Relaxed structures: In0.5Ga0.5As0.125Sb0.875/InSb on In0.5625Al0.4375Sb(001)

Each layer is strained to the substrate's lattice, and an alloy is one quasirandom cell.

Bulk In0.5Ga0.5As0.125Sb0.875, strained in its (001) plane (2 As, 8 Ga, 8 In and 14 Sb atoms), relaxed in r2SCAN+rVV10:
32
Lattice="9.0057 0 0 0 9.0057 0 0 0 12.2998" pbc="T T T"
In 0.052 4.646 0.641
In 4.463 4.537 0.725
In 0.122 8.878 0.715
Ga 4.361 8.939 0.79
Sb 6.655 8.984 2.156
Sb 6.781 4.514 2.278
As 2.343 8.877 2.278
Sb 2.237 4.623 2.405
In 2.285 2.116 3.79
Ga 2.298 6.891 3.812
In 6.726 2.202 3.861
In 6.72 6.795 3.888
Sb 0.121 6.882 5.345
Sb 0.018 2.131 5.446
Sb 4.39 6.781 5.464
Sb 4.487 2.246 5.573
In 0.045 4.536 6.925
Ga 4.45 4.562 6.989
Ga 0.036 8.974 6.958
Ga 4.474 8.965 7
Sb 6.779 8.899 8.388
Sb 6.677 4.615 8.484
Sb 2.233 8.992 8.484
Sb 2.323 4.512 8.582
Ga 2.275 2.216 9.96
In 6.721 2.209 9.989
Ga 2.178 6.784 10.015
Ga 6.829 6.804 10.025
As 0.018 6.78 11.347
Sb 4.484 6.858 11.441
Sb 0.116 2.243 11.472
Sb 4.372 2.125 11.57

A superlattice of the two layers (3 As, 10 Ga, 38 In and 45 Sb atoms), relaxed in r2SCAN:
96
Lattice="9.0057 0 0 0 9.0057 0 0 0 38.5453" pbc="T T T"
In 0.037 4.519 0.731
In 4.474 4.508 0.715
In 0.122 8.98 0.815
Ga 4.374 8.972 0.776
Sb 6.635 9.003 2.2
Sb 6.752 4.493 2.327
As 2.374 8.919 2.301
Sb 2.265 4.59 2.422
In 2.319 2.121 3.848
Ga 2.309 6.89 3.796
In 6.695 2.2 3.919
In 6.723 6.795 3.901
Sb 0.133 6.881 5.338
Sb 0.019 2.13 5.454
Sb 4.39 6.78 5.468
Sb 4.488 2.248 5.643
In 0.048 4.537 6.926
Ga 4.45 4.577 7.014
Ga 0.042 8.971 6.957
Ga 4.473 8.951 7.019
Sb 6.785 8.893 8.386
Sb 6.682 4.62 8.488
Sb 2.232 8.986 8.487
Sb 2.321 4.515 8.591
Ga 2.278 2.212 9.956
In 6.721 2.206 9.981
Ga 2.177 6.786 10.015
Ga 6.834 6.807 10.021
As 0.018 6.78 11.328
Sb 4.487 6.865 11.43
Sb 0.117 2.241 11.456
Sb 4.375 2.117 11.565
In 0.053 4.65 12.91
In 4.464 4.539 12.998
In 0.119 8.872 12.986
Ga 4.363 8.933 13.094
Sb 6.675 8.976 14.444
Sb 6.785 4.522 14.534
As 2.318 8.866 14.56
Sb 2.234 4.631 14.664
In 2.252 2.123 16.032
In 6.769 2.216 16.112
Ga 2.279 6.88 16.099
In 6.745 6.782 16.168
Sb 0.03 2.208 17.739
Sb 4.487 2.237 17.727
Sb 0.12 6.813 17.666
Sb 4.397 6.788 17.703
In 0.051 4.53 19.315
In 4.489 0.001 19.404
In 4.458 4.519 19.357
In 0.021 8.989 19.421
Sb 6.767 4.526 20.963
Sb 6.753 8.995 21.047
Sb 2.259 0.008 21.088
Sb 2.242 4.503 21.06
In 2.249 2.262 22.734
In 6.758 2.28 22.664
In 6.755 6.736 22.697
In 2.253 6.751 22.726
Sb 4.522 2.262 24.365
Sb 8.988 2.26 24.369
Sb 4.511 6.749 24.376
Sb 8.999 6.752 24.374
In 4.508 0.005 26.032
In 8.999 0.004 26.033
In 4.506 4.502 26.042
In 9.002 4.504 26.039
Sb 2.248 0.001 27.702
Sb 6.755 0 27.706
Sb 2.249 4.504 27.7
Sb 6.755 4.505 27.703
In 2.244 2.258 29.37
In 6.757 2.255 29.362
In 2.246 6.75 29.375
In 6.755 6.752 29.368
Sb 4.505 2.259 31.02
Sb 8.997 2.268 31.039
Sb 4.507 6.745 31.033
Sb 8.996 6.736 31.047
In 4.505 0.005 32.673
In 8.996 0.002 32.679
In 4.519 4.496 32.706
In 8.978 4.498 32.745
Sb 2.249 0.001 34.318
Sb 6.748 0.014 34.346
Sb 2.265 4.495 34.361
Sb 6.727 4.485 34.443
In 2.267 2.23 36.002
In 2.267 6.768 35.989
In 6.722 6.798 36.042
In 6.725 2.2 36.1
Sb 0.016 6.774 37.64
Sb 0.038 2.224 37.682
Sb 4.467 6.853 37.716
Sb 4.445 2.127 37.758
